Relaxed surfaces of RbScTeSe (R3m)

Miller indices refer to the conventional cell with roughly a = 4.2 Å, c = 24.3 Å. A slab's termination, or an adsorbate's site, needn't be the most stable one. Unless it was free, the lattice is the bulk crystal's, which may come from another functional.

A (10-14) slab (5 Rb, 5 Sc, 5 Se and 5 Te atoms), relaxed in r2SCAN+rVV10 with the first 4 atoms held:
20
Lattice="4.1408 0 0 0 9.4396 0 0 0 28.7647" pbc="T T F"
Te 0 1.091 14.134
Sc 2.07 3.155 14.308
Rb 2.07 7.644 14.444
Se 0 4.965 14.631
Te 0 6.954 7.734
Rb 2.07 3.92 7.874
Sc 2.07 8.839 8.427
Se 0 1.248 8.483
Sc 0 1.378 11.214
Rb 0 5.792 11.213
Te 2.07 8.699 11.195
Se 2.07 3.15 11.503
Te 2.07 2.901 17.273
Sc 0 4.926 17.411
Rb 0 0.057 17.516
Se 2.07 6.77 17.587
Sc 2.07 6.91 20.194
Te 0 4.826 20.398
Se 0 8.551 20.707
Rb 2.07 1.892 20.926

A (11-20) slab (7 Rb, 7 Sc, 7 Se and 7 Te atoms), relaxed in r2SCAN+rVV10:
28
Lattice="7.1721 0 0 2.3907 8.139 0 0 0 28.3225" pbc="T T F"
Rb 7.083 0 7.424
Te 2.605 2.926 7.602
Se 6.956 5.7 7.991
Sc 4.831 4.343 8.461
Rb 3.494 0.137 9.813
Sc 8.379 4.359 9.846
Te 6.114 2.506 10.065
Se 3.535 5.826 10.126
Te 2.402 2.674 12.05
Se 7.168 5.716 12.069
Sc 4.803 4.338 12.164
Rb 9.555 8.115 12.157
Rb 3.582 0.01 14.161
Te 5.994 2.629 14.161
Sc 8.363 4.339 14.161
Se 3.608 5.72 14.161
Sc 4.803 4.338 16.159
Rb 9.555 8.115 16.166
Te 2.402 2.674 16.272
Se 7.168 5.716 16.254
Se 3.535 5.826 18.197
Te 6.114 2.506 18.257
Rb 3.494 0.137 18.509
Sc 8.379 4.359 18.477
Sc 4.831 4.343 19.862
Se 6.956 5.7 20.332
Te 2.605 2.926 20.721
Rb 7.083 0 20.899

A (10-17) slab (12 Rb, 12 Sc, 12 Se and 12 Te atoms), relaxed in r2SCAN+rVV10 with the first 18 atoms held:
48
Lattice="8.2817 0 0 -2.0704 11.673 0 0 0 30.9024" pbc="T T F"
Rb 0 5.158 12.951
Rb 4.141 5.158 12.951
Se 2.07 2.625 13.841
Se 6.211 2.625 13.841
Sc 0 0.793 14.009
Sc 4.141 0.793 14.009
Te 0 10.43 14.388
Te 4.141 10.43 14.388
Rb 2.07 7.729 15.451
Rb 6.211 7.729 15.451
Se 0 5.195 16.341
Se 4.141 5.195 16.341
Sc 2.07 3.364 16.51
Sc 6.211 3.364 16.51
Te 0 1.328 16.888
Te 4.141 1.328 16.888
Rb 0 10.299 17.952
Rb 4.141 10.299 17.952
Rb 6.211 11.26 7.825
Se 0.003 9.037 8.936
Se 4.137 9.042 8.939
Te 0.004 5.255 9.199
Te 4.137 5.283 9.189
Sc 2.068 7.291 9.346
Sc 6.213 7.273 9.379
Rb 2.116 2.583 10.352
Rb 6.166 2.585 10.351
Se 0.001 0.074 11.281
Se 4.14 0.062 11.344
Sc 0.016 9.941 11.497
Sc 4.125 9.942 11.495
Te 2.07 7.893 12.052
Te 6.211 7.906 12.07
Se 2.07 7.695 18.716
Se 6.212 7.711 18.713
Sc -0.013 5.871 19.038
Sc 4.154 5.871 19.04
Te 6.212 3.885 19.44
Te 2.07 3.868 19.471
Rb -0.04 1.179 20.549
Rb 4.181 1.181 20.547
Sc 2.068 8.507 21.19
Sc 6.214 8.552 21.184
Se 0.008 10.278 21.284
Se 4.133 10.255 21.28
Te -0.048 6.609 21.927
Te 4.189 6.607 21.925
Rb 2.071 4.259 23.092

A (10-11) slab (8 Rb, 8 Sc, 8 Se and 8 Te atoms), relaxed in r2SCAN+rVV10 with the first 14 atoms held:
32
Lattice="8.2817 0 0 -2.0704 8.2263 0 0 0 30.092" pbc="T T F"
Te 0 3.336 12.296
Te 4.141 3.336 12.296
Sc 2.07 5.183 13.233
Sc 6.211 5.183 13.233
Se 0 6.74 14.213
Se 4.141 6.74 14.213
Rb 0 1.066 15.046
Rb 4.141 1.066 15.046
Te 2.07 3.858 15.844
Te 6.211 3.858 15.844
Sc 0 5.704 16.781
Sc 4.141 5.704 16.781
Se 2.07 7.261 17.761
Se 6.211 7.261 17.761
Rb -0.025 0.561 7.404
Te 6.212 3.288 8.365
Te 2.082 3.172 8.454
Sc 0.016 4.606 9.827
Sc 4.131 4.604 9.831
Se 6.206 6.289 10.633
Se 2.077 6.231 10.682
Rb 6.16 0.654 11.113
Rb 2.114 0.618 11.187
Rb 2.021 1.637 18.759
Rb 6.259 1.618 18.758
Te -0.015 4.399 19.489
Te 4.154 4.347 19.558
Sc 2.058 6.349 20.194
Sc 6.225 6.388 20.217
Se 0.022 7.635 21.299
Se 4.12 7.611 21.297
Rb 4.157 1.793 22.418
